Relaxed point defects in In2Se2S (I41md)

Each is one defect in a periodic cell, named by the atoms that it adds and removes. Nearby atoms may have rearranged, and its site needn't be the most stable one. Unless it was free, the lattice is the bulk crystal's, which may come from another functional.

One interstitial O atom (In32OS16Se32), relaxed in r2SCAN with the lattice free:
81
Lattice="-14.9034 0.4074 -0.0308 -14.4955 -14.5735 0.0699 7.2729 7.204 12.104" pbc="T T T"
In -14.888 -5.297 0.007
In -21.886 -12.542 0.064
S -11.208 -3.354 1.535
S -18.282 -10.682 1.636
S -25.714 -10.504 1.647
S -3.756 -3.689 1.614
Se -14.897 -1.314 2.536
Se -14.584 -12.719 2.636
Se -14.503 -8.86 2.623
Se -21.972 -8.662 2.621
Se -7.572 -5.469 2.579
Se -14.925 -5.182 2.627
Se -7.376 -1.62 2.605
Se -22.026 -12.53 2.655
In -16.322 -10.754 3.041
In -5.7 -3.651 3.049
In -9.266 -3.453 2.962
In -16.694 -3.217 2.978
In -13.155 -3.235 2.954
In -12.769 -10.833 3.086
In -23.773 -10.563 3.079
In -20.226 -10.624 3.065
S -11.373 0.264 4.497
S -3.94 0.124 4.631
S -18.245 -6.946 4.657
S -10.471 -7.359 4.776
O -12.884 -2.927 5.026
Se -16.361 -10.731 5.643
Se -9.442 -3.425 5.556
Se -16.679 -3.041 5.575
Se -12.758 -10.978 5.689
Se -23.791 -10.673 5.679
Se -20.203 -10.664 5.671
Se -5.622 -3.781 5.652
In -11.379 -1.687 5.908
In -3.846 -1.834 6.04
In -3.809 2.087 6.034
In -11.264 2.173 5.968
In -18.261 -8.909 6.061
In -18.432 -4.982 6.054
Se -13.439 -4.412 6.093
In -10.789 -9.277 6.177
In -11.063 -5.454 6.154
S -7.57 0.038 7.634
S -0.139 0.057 7.638
S -21.871 -7.124 7.69
S -14.346 -6.92 7.713
Se -11.495 -1.74 8.506
Se -3.914 -1.851 8.64
Se -3.777 2.01 8.64
Se -11.167 2.109 8.575
Se -18.147 -8.898 8.658
Se -10.564 -5.337 8.738
Se -18.218 -5.041 8.659
Se -10.868 -9.206 8.776
In -16.395 -6.939 9.029
In -9.544 0.038 9.029
In -13.087 0.339 9.011
In -8.951 -7.384 9.084
In -2.072 0 9.081
In -5.624 0.148 9.055
In -12.451 -7.111 9.242
In -19.954 -7.005 9.153
S -7.16 -3.624 10.73
S -14.644 -3.4 10.732
S -0.15 3.697 10.686
S -7.626 3.85 10.67
Se -16.485 -7.127 11.634
Se -9.407 -0.03 11.646
Se -13.021 0.46 11.616
Se -9.048 -7.384 11.687
Se -20.103 -6.947 11.748
Se -1.957 -0.169 11.679
Se -5.571 0.267 11.659
Se -12.651 -7.113 11.83
In -7.546 5.834 12.038
In -7.166 -5.581 12.144
In -7.336 -1.656 12.117
In -14.821 -1.428 12.116
In -0.137 1.728 12.084
In -0.087 5.658 12.096
